Relaxed surfaces of Rb14Si4Te3F24 (R3)

Miller indices refer to the conventional cell with roughly a = 15.8 Å, c = 14.7 Å. A slab's termination, or an adsorbate's site, needn't be the most stable one. Unless it was free, the lattice is the bulk crystal's, which may come from another functional.

A (3-1-21) slab (120 F, 70 Rb, 20 Si and 15 Te atoms), relaxed in r2SCAN with the first 83 atoms held:
225
Lattice="10.3633 0 0 5.1759 20.9447 0 0 0 37.9241" pbc="T T F"
F 2.761 4.789 15.049
F 4.841 5.991 15.049
F 2.761 7.191 15.05
F 2.755 10.776 15.06
F 4.837 11.978 15.059
F 13.121 13.179 15.06
F 7.929 13.762 15.054
F 10.01 14.963 15.053
F 7.929 16.164 15.052
F 13.135 16.727 15.068
F 4.852 17.927 15.065
F 13.134 19.128 15.067
Rb 5.163 3.014 15.31
Rb 10.392 5.979 15.319
Rb 5.157 8.981 15.276
Rb 10.369 11.995 15.283
Rb 5.181 14.955 15.299
Rb 10.375 17.924 15.279
Rb 15.528 20.916 15.318
Rb 3.442 5.958 17.727
Rb 3.462 11.992 17.725
Rb 8.609 14.963 17.72
Rb 13.843 17.953 17.734
Rb 3.439 0.021 17.754
Rb 8.633 2.988 17.77
Rb 8.654 8.94 17.754
F 8.974 0.007 17.984
F 0.69 1.21 17.984
F 5.866 1.793 17.976
F 3.784 2.994 17.979
F 5.866 4.194 17.976
F 11.068 4.756 17.991
F 8.99 5.957 17.99
F 11.071 7.159 17.991
F 5.872 13.765 17.972
F 3.792 14.967 17.973
F 5.871 16.166 17.971
F 5.868 19.752 17.984
Si 10.361 0.008 18.964
Si 5.172 2.994 18.957
Si 10.377 5.958 18.971
Te 5.175 8.967 18.957
Te 10.36 11.968 18.971
Si 5.179 14.966 18.953
Te 10.369 17.953 18.958
F 1.386 0.009 19.944
F 9.67 1.21 19.945
F 4.479 1.793 19.939
F 6.559 2.993 19.938
F 4.479 4.195 19.937
F 11.765 5.958 19.95
F 4.486 13.765 19.934
F 6.566 14.967 19.934
F 4.486 16.167 19.935
F 14.844 19.752 19.945
F 9.685 4.758 19.953
F 9.683 7.159 19.953
Rb 6.919 0.026 20.168
Rb 1.73 2.985 20.184
Rb 6.925 5.955 20.164
Rb 12.077 8.946 20.203
Rb 6.888 11.989 20.196
Rb 12.117 14.955 20.204
Rb 6.882 17.957 20.161
Rb 0.011 0.022 22.61
Rb 5.159 2.993 22.605
Rb 10.393 5.984 22.619
Rb 5.165 8.996 22.64
Rb 5.168 14.933 22.612
Rb 10.38 17.916 22.639
Rb 10.358 11.963 22.655
F 2.421 1.795 22.857
F 10.705 2.998 22.858
F 2.421 4.197 22.856
F 2.417 7.782 22.869
F 10.699 8.982 22.869
F 12.779 10.185 22.869
F 7.591 10.768 22.862
F 5.51 11.969 22.864
F 7.592 13.169 22.862
F 12.794 13.731 22.876
F 10.715 14.933 22.875
F 12.796 16.135 22.876
Rb 10.373 11.925 8.037
Rb 5.187 14.995 8.031
Rb 10.322 17.955 8.026
Rb 0.032 0.019 8.075
Rb 5.163 3.027 8.064
Rb 10.36 5.983 8.108
Rb 5.162 8.939 8.071
F 2.424 1.805 8.22
F 10.693 3.014 8.229
F 2.424 4.224 8.23
F 7.604 4.777 8.224
F 5.508 5.986 8.222
F 7.603 7.195 8.225
F 2.429 7.739 8.244
F 10.698 8.945 8.234
F 12.792 10.158 8.227
F 7.586 16.757 8.216
F 5.493 17.972 8.228
F 7.589 19.176 8.22
Te 6.911 0.007 9.161
Si 1.728 3.01 9.179
Si 6.903 5.985 9.177
Si 12.094 8.955 9.188
Te 6.896 11.963 9.163
Te 12.08 14.955 9.176
Si 6.894 17.966 9.175
F 1.035 1.808 10.176
F 3.118 3.006 10.174
F 1.039 4.209 10.183
F 6.207 4.784 10.173
F 8.287 5.985 10.179
F 6.207 7.184 10.175
F 11.404 7.759 10.196
F 3.117 8.962 10.186
F 11.399 10.161 10.179
F 6.203 16.764 10.173
F 8.284 17.963 10.168
F 6.207 19.165 10.18
Rb 3.428 0.009 10.407
Rb 8.646 3.02 10.417
Rb 3.458 5.983 10.429
Rb 8.647 8.951 10.412
Rb 3.433 11.94 10.442
Rb 8.608 14.989 10.437
Rb 13.837 17.948 10.446
Rb 1.737 3.016 12.839
Rb 6.884 5.987 12.835
Rb 12.118 8.978 12.849
Rb 6.893 17.927 12.841
Rb 6.89 11.99 12.869
Rb 12.083 14.957 12.885
Rb 12.105 20.91 12.869
F 4.146 4.789 13.087
F 2.067 5.992 13.088
F 4.146 7.191 13.086
F 4.142 10.776 13.099
F 12.425 11.976 13.099
F 4.141 13.179 13.099
F 9.316 13.762 13.091
F 7.235 14.963 13.094
F 9.317 16.163 13.091
F 4.156 16.725 13.106
F 12.44 17.927 13.105
F 14.521 19.129 13.106
Te 8.634 2.992 14.086
Si 3.454 5.991 14.068
Te 8.643 8.977 14.073
Si 3.449 11.978 14.079
Si 8.623 14.963 14.072
Si 13.828 17.927 14.086
Te 8.625 20.937 14.072
Si 1.729 2.997 23.838
Te 6.918 5.983 23.843
Si 12.087 8.984 23.85
Si 6.897 11.969 23.843
Te 6.9 17.943 23.842
Te 6.909 -0.002 23.856
Si 12.102 14.933 23.856
F 1.036 1.795 24.819
F 3.115 2.997 24.819
F 11.399 4.197 24.82
F 11.393 7.782 24.83
F 3.111 8.984 24.829
F 11.395 10.185 24.83
F 6.204 10.768 24.824
F 8.285 11.969 24.823
F 6.204 13.17 24.822
F 11.41 13.733 24.839
F 13.49 14.933 24.835
F 11.408 16.134 24.838
Rb 3.432 5.987 25.046
Rb 8.65 14.93 25.05
Rb 3.438 0.02 25.081
Rb 8.667 2.985 25.089
Rb 8.644 9.001 25.053
Rb 3.456 11.961 25.07
Rb 13.803 17.922 25.089
Rb 1.714 2.961 27.485
Rb 6.934 5.943 27.512
Rb 12.103 8.999 27.485
Rb 6.883 11.968 27.478
Rb 12.117 14.957 27.491
Rb 6.889 17.975 27.508
Rb 12.084 20.934 27.523
F 2.068 -0.001 27.744
F 4.148 1.201 27.747
F 9.34 1.766 27.745
F 4.146 10.771 27.739
F 12.43 11.973 27.739
F 4.146 13.172 27.732
F 14.502 19.149 27.745
F 9.324 19.744 27.746
F 7.261 2.967 27.756
F 9.343 4.168 27.766
F 4.14 16.747 27.752
F 12.422 17.948 27.752
Si 3.453 0 28.744
Si 3.455 11.975 28.735
Si 13.81 17.95 28.748
Si 8.648 2.959 28.754
Te 3.454 5.969 28.755
Te 8.639 8.971 28.765
Te 8.635 14.965 28.754
F 4.847 0 29.7
F 2.752 1.208 29.695
F 7.951 1.741 29.697
F 10.045 2.948 29.706
F 7.95 4.158 29.719
F 2.759 10.768 29.694
F 4.853 11.98 29.686
F 13.122 13.187 29.687
F 13.112 16.743 29.704
F 4.845 17.952 29.7
F 13.116 19.162 29.699
F 7.93 19.736 29.697
Rb 5.181 20.927 29.827
Rb 5.203 2.948 29.86
Rb 10.351 5.933 29.9
Rb 5.163 9.002 29.885
Rb 10.396 11.975 29.888
Rb 5.149 14.965 29.851
Rb 10.373 17.984 29.856
